Relaxed surfaces of Ge3Se5F2 (C2221)

Miller indices refer to the conventional cell with roughly a = 5.5 Å, b = 30.9 Å, c = 5.5 Å. A slab's termination, or an adsorbate's site, needn't be the most stable one. Unless it was free, the lattice is the bulk crystal's, which may come from another functional.

A (010) slab (4 F, 6 Ge and 10 Se atoms), relaxed in r2SCAN+rVV10:
20
Lattice="5.4657 0 0 0 5.5123 0 0 0 28.2271" pbc="T T F"
F 2.247 1.685 6.851
F 0.486 3.827 6.851
Ge 1.366 2.756 7.866
Se 5.411 1.279 8.978
Se 2.788 4.233 8.978
Ge 4.099 2.756 10.278
Se 2.653 1.395 11.565
Se 0.08 4.118 11.565
Ge 4.099 0 12.824
Se 0 1.44 14.114
Se 2.733 4.073 14.114
Ge 1.366 0 15.403
Se 2.813 1.395 16.662
Se 5.386 4.118 16.662
Ge 1.366 2.756 17.949
Se 0.055 1.279 19.249
Se 2.678 4.233 19.249
Ge 4.099 2.756 20.361
F 3.219 1.685 21.376
F 4.98 3.827 21.376

A (010) slab (8 F, 12 Ge and 20 Se atoms), relaxed in r2SCAN+rVV10 with the first 22 atoms held:
40
Lattice="5.4657 0 0 0 5.5123 0 0 0 43.7332" pbc="T T F"
Se 0 1.445 14.114
Se 2.733 4.067 14.114
Ge 1.366 0 15.373
Se 2.815 1.391 16.609
Se 5.384 4.122 16.609
Ge 1.366 2.756 17.869
Se 0.043 1.283 19.142
Se 2.69 4.229 19.142
Ge 4.099 2.756 20.267
F 3.202 1.694 21.277
F 4.996 3.818 21.277
F 0.469 1.062 22.456
F 2.264 4.451 22.456
Ge 1.366 0 23.466
Se 2.775 1.473 24.591
Se 5.423 4.039 24.591
Ge 4.099 0 25.865
Se 0.082 1.365 27.124
Se 2.651 4.147 27.124
Ge 4.099 2.756 28.36
Se 2.733 1.311 29.62
Se 0 4.202 29.62
F 2.247 1.685 6.851
F 0.486 3.827 6.851
Ge 1.366 2.756 7.866
Se 5.411 1.279 8.978
Se 2.788 4.233 8.978
Ge 4.099 2.756 10.278
Se 2.653 1.395 11.565
Se 0.08 4.118 11.565
Ge 4.099 0 12.824
Ge 1.366 2.756 30.909
Se 5.386 1.361 32.168
Se 2.813 4.151 32.168
Ge 1.366 0 33.455
Se 2.678 1.477 34.756
Se 0.055 4.035 34.756
Ge 4.099 0 35.867
F 4.98 1.071 36.882
F 3.219 4.441 36.882
